Relaxed structures: Fm-3m Au(110) on P21/c TlAsS2(10-1)

12 cells of Au(110) on 1 of TlAsS2(10-1), with [1-10] along [010]; the film is strained by −0.2% and −2.3% in the plane and +1.9% along its normal. The learned potential PET-MAD placed the film on the substrate, for up to three pairs of terminations. DFT then relaxed up to 6 Å on each side of the interface, with the rest of the substrate held and the rest of the film rigid, and the same atoms of each slab alone.

The interface (As28Au96S56Tl28), relaxed in r2SCAN+rVV10:
208
Lattice="11.3571 0 0 0 12.3119 0 0 0 48" pbc="T T F"
Tl 4.818 6.958 7.337
S 1.908 7 7.61
As 1.683 8.998 8.396
S 4.824 9.643 8.494
S 7.923 7.109 8.719
S 10.725 9.087 8.691
As 10.233 6.843 8.792
Tl 7.653 10.417 8.934
Tl 0.798 12.222 10.272
Tl 2.009 5.393 10.479
S 5.079 6.838 10.55
S 3.654 0.154 10.557
As 4.485 9.107 10.594
S 2.217 8.746 10.676
S 10.553 6.452 10.942
As 7.378 6.954 10.93
As 3.844 2.137 11.399
S 0.63 2.69 11.451
S 7.595 9.041 11.594
S 8.955 0.315 11.703
S 6.135 2.24 11.676
Tl 9.139 3.665 11.821
As 6.662 12.301 11.769
Tl 10.58 9.249 11.899
Tl 5.019 5.257 13.326
Tl 3.539 10.836 13.46
As 1.015 2.234 13.568
S 2.093 5.471 13.563
S 0.424 12.291 13.562
S 3.276 1.838 13.654
As 9.478 0.111 13.934
S 6.318 11.87 13.898
As 1.879 7.515 14.291
S 5.039 8.067 14.326
S 8.087 5.73 14.644
S 10.925 7.583 14.632
S 9.232 2.152 14.664
As 10.365 5.326 14.715
Tl 7.809 9.155 14.76
Tl 6.303 2.368 14.909
Tl 0.624 10.651 16.273
Tl 2.131 3.864 16.422
S 5.246 5.436 16.55
S 2.408 7.288 16.538
As 4.686 7.693 16.467
S 3.554 10.867 16.518
S 10.718 4.952 16.855
As 7.557 5.504 16.891
As 3.8 0.596 17.248
S 0.639 1.149 17.284
S 6.111 0.665 17.59
S 7.803 7.546 17.622
S 8.949 11.124 17.602
Tl 9.226 2.237 17.718
As 6.671 10.719 17.672
Tl 10.733 7.761 17.866
Tl 5.054 3.733 19.23
As 0.992 0.774 19.425
Tl 3.548 9.257 19.379
S 3.27 0.37 19.495
S 2.125 3.948 19.475
S 0.432 10.829 19.507
S 6.318 10.345 19.813
As 9.478 10.898 19.849
As 1.879 5.99 20.206
S 5.039 6.542 20.241
S 10.925 6.058 20.547
S 9.232 0.627 20.579
As 10.365 3.801 20.63
S 8.087 4.205 20.559
Tl 7.809 7.63 20.675
Tl 6.303 0.842 20.824
Tl 0.624 9.126 22.188
Tl 2.131 2.338 22.337
As 4.686 6.168 22.382
S 3.554 9.341 22.433
S 5.246 3.911 22.465
S 2.408 5.763 22.452
S 10.718 3.427 22.77
As 7.557 3.979 22.806
As 3.8 11.383 23.163
S 0.639 11.935 23.199
Tl 9.263 0.72 23.529
S 7.794 6.038 23.517
S 6.076 11.537 23.583
Tl 10.708 6.154 23.916
As 6.719 9.334 23.871
S 8.941 9.896 24.184
Tl 4.967 2.135 25.066
Tl 3.349 7.77 25.185
S 2.02 2.402 25.367
S 3.271 11.246 25.412
As 0.991 11.595 25.353
S 0.566 9.296 25.563
S 5.967 8.947 25.898
As 1.557 4.402 26.107
S 4.789 5.056 26.147
As 9.73 8.942 26.184
S 8.148 1.702 26.371
As 10.472 1.954 26.403
Tl 7.505 6.473 26.484
S 10.669 4.255 26.617
S 9.409 10.348 27.851
Tl 6.403 11.029 28.041
S 5.053 1.996 28.136
As 4.464 4.373 28.197
S 11.225 1.089 28.285
As 7.379 2.216 28.447
S 2.196 4.015 28.354
S 7.837 4.35 28.41
Tl 0.38 7.353 28.483
Tl 2.573 11.599 28.527
Au 10.262 9.477 30.064
Au 1.786 9.391 30.209
Au 4.58 9.443 30.247
Au 1.759 5.388 30.381
Au 7.364 9.457 30.351
Au 1.782 1.31 30.527
Au 4.58 1.27 30.463
Au 10.291 1.305 30.471
Au 10.313 5.347 30.473
Au 4.644 5.395 30.496
Au 7.502 5.364 30.534
Au 7.476 1.154 30.659
Au 3.182 7.445 31.738
Au 0.331 7.476 31.715
Au 8.884 7.5 31.701
Au 0.351 11.412 31.698
Au 6.034 7.447 31.756
Au 5.983 11.443 31.804
Au 8.902 11.396 31.773
Au 3.173 11.469 31.764
Au 0.356 3.341 31.866
Au 3.187 3.339 31.878
Au 6.032 3.3 31.909
Au 8.896 3.304 31.922
Au 10.298 9.433 33.24
Au 1.74 1.221 33.349
Au 4.593 1.218 33.314
Au 10.28 1.189 33.278
Au 1.75 5.416 33.287
Au 4.604 5.406 33.326
Au 7.449 5.412 33.329
Au 4.585 9.439 33.299
Au 7.443 9.448 33.312
Au 1.77 9.457 33.278
Au 7.431 1.2 33.401
Au 10.271 5.409 33.352
Au 0.335 3.309 34.781
Au 3.171 3.315 34.776
Au 6.009 3.319 34.799
Au 8.857 3.298 34.799
Au 0.342 7.436 34.761
Au 3.17 7.42 34.77
Au 6.015 7.426 34.777
Au 8.861 7.436 34.779
Au 0.331 11.485 34.751
Au 3.171 11.497 34.771
Au 6.005 11.479 34.789
Au 8.871 11.477 34.773
Au 1.756 1.252 36.249
Au 4.595 1.252 36.249
Au 7.435 1.252 36.249
Au 10.274 1.252 36.249
Au 1.756 5.356 36.249
Au 4.595 5.356 36.249
Au 7.435 5.356 36.249
Au 10.274 5.356 36.249
Au 1.756 9.46 36.249
Au 4.595 9.46 36.249
Au 7.435 9.46 36.249
Au 10.274 9.46 36.249
Au 0.343 3.303 37.698
Au 3.183 3.303 37.698
Au 6.022 3.303 37.698
Au 8.861 3.303 37.698
Au 0.343 7.407 37.698
Au 3.183 7.407 37.698
Au 6.022 7.407 37.698
Au 8.861 7.407 37.698
Au 0.343 11.511 37.698
Au 3.183 11.511 37.698
Au 6.022 11.511 37.698
Au 8.861 11.511 37.698
Au 1.764 1.248 39.288
Au 4.603 1.248 39.288
Au 7.442 1.248 39.288
Au 10.281 1.248 39.288
Au 1.764 5.352 39.288
Au 4.603 5.352 39.288
Au 7.442 5.352 39.288
Au 10.281 5.352 39.288
Au 1.764 9.456 39.288
Au 4.603 9.456 39.288
Au 7.442 9.456 39.288
Au 10.281 9.456 39.288
Au 0.346 3.301 40.598
Au 3.186 3.301 40.598
Au 6.025 3.301 40.598
Au 8.864 3.301 40.598
Au 0.346 7.405 40.598
Au 3.186 7.405 40.598
Au 6.025 7.405 40.598
Au 8.864 7.405 40.598
Au 0.346 11.509 40.598
Au 3.186 11.509 40.598
Au 6.025 11.509 40.598
Au 8.864 11.509 40.598

The strained slab of Fm-3m Au(110) alone (Au96), relaxed in r2SCAN+rVV10:
96
Lattice="11.3571 0 0 0 12.3119 0 0 0 24" pbc="T T F"
Au 1.759 1.264 6.98
Au 4.598 1.264 6.98
Au 7.438 1.264 6.98
Au 10.277 1.263 6.98
Au 1.759 5.369 6.98
Au 4.598 5.368 6.98
Au 7.438 5.368 6.98
Au 10.277 5.368 6.98
Au 1.759 9.473 6.98
Au 4.598 9.474 6.98
Au 7.438 9.474 6.98
Au 10.277 9.474 6.98
Au 0.338 3.316 8.27
Au 3.178 3.316 8.27
Au 6.017 3.316 8.271
Au 8.856 3.316 8.271
Au 0.338 7.421 8.27
Au 3.178 7.421 8.271
Au 6.017 7.421 8.27
Au 8.856 7.421 8.27
Au 0.339 11.524 8.273
Au 3.178 11.525 8.273
Au 6.017 11.525 8.273
Au 8.856 11.525 8.274
Au 1.752 1.266 9.84
Au 4.591 1.266 9.84
Au 7.43 1.266 9.84
Au 10.27 1.266 9.84
Au 1.752 5.369 9.839
Au 4.591 5.369 9.839
Au 7.43 5.369 9.839
Au 10.27 5.369 9.839
Au 1.752 9.472 9.84
Au 4.591 9.472 9.84
Au 7.43 9.472 9.84
Au 10.27 9.472 9.84
Au 0.329 3.318 11.271
Au 3.168 3.317 11.271
Au 6.008 3.318 11.271
Au 8.847 3.318 11.271
Au 0.329 7.421 11.271
Au 3.168 7.421 11.271
Au 6.008 7.421 11.271
Au 8.847 7.421 11.271
Au 0.329 11.525 11.271
Au 3.168 11.525 11.271
Au 6.008 11.525 11.271
Au 8.847 11.525 11.271
Au 1.747 1.265 12.757
Au 4.586 1.265 12.757
Au 7.425 1.265 12.757
Au 10.264 1.265 12.757
Au 1.747 5.369 12.757
Au 4.586 5.369 12.757
Au 7.425 5.369 12.757
Au 10.264 5.369 12.757
Au 1.747 9.473 12.757
Au 4.586 9.473 12.757
Au 7.425 9.473 12.757
Au 10.264 9.473 12.757
Au 0.334 3.315 14.206
Au 3.173 3.315 14.206
Au 6.013 3.315 14.206
Au 8.852 3.315 14.206
Au 0.334 7.419 14.206
Au 3.173 7.419 14.206
Au 6.013 7.419 14.206
Au 8.852 7.419 14.206
Au 0.334 11.523 14.206
Au 3.173 11.523 14.206
Au 6.013 11.523 14.206
Au 8.852 11.523 14.206
Au 1.754 1.261 15.796
Au 4.594 1.261 15.796
Au 7.433 1.261 15.796
Au 10.272 1.261 15.796
Au 1.754 5.365 15.796
Au 4.594 5.365 15.796
Au 7.433 5.365 15.796
Au 10.272 5.365 15.796
Au 1.754 9.469 15.796
Au 4.594 9.469 15.796
Au 7.433 9.469 15.796
Au 10.272 9.469 15.796
Au 0.337 3.314 17.106
Au 3.176 3.314 17.106
Au 6.016 3.314 17.106
Au 8.855 3.314 17.106
Au 0.337 7.418 17.106
Au 3.176 7.418 17.106
Au 6.016 7.418 17.106
Au 8.855 7.418 17.106
Au 0.337 11.521 17.106
Au 3.176 11.521 17.106
Au 6.016 11.521 17.106
Au 8.855 11.521 17.106
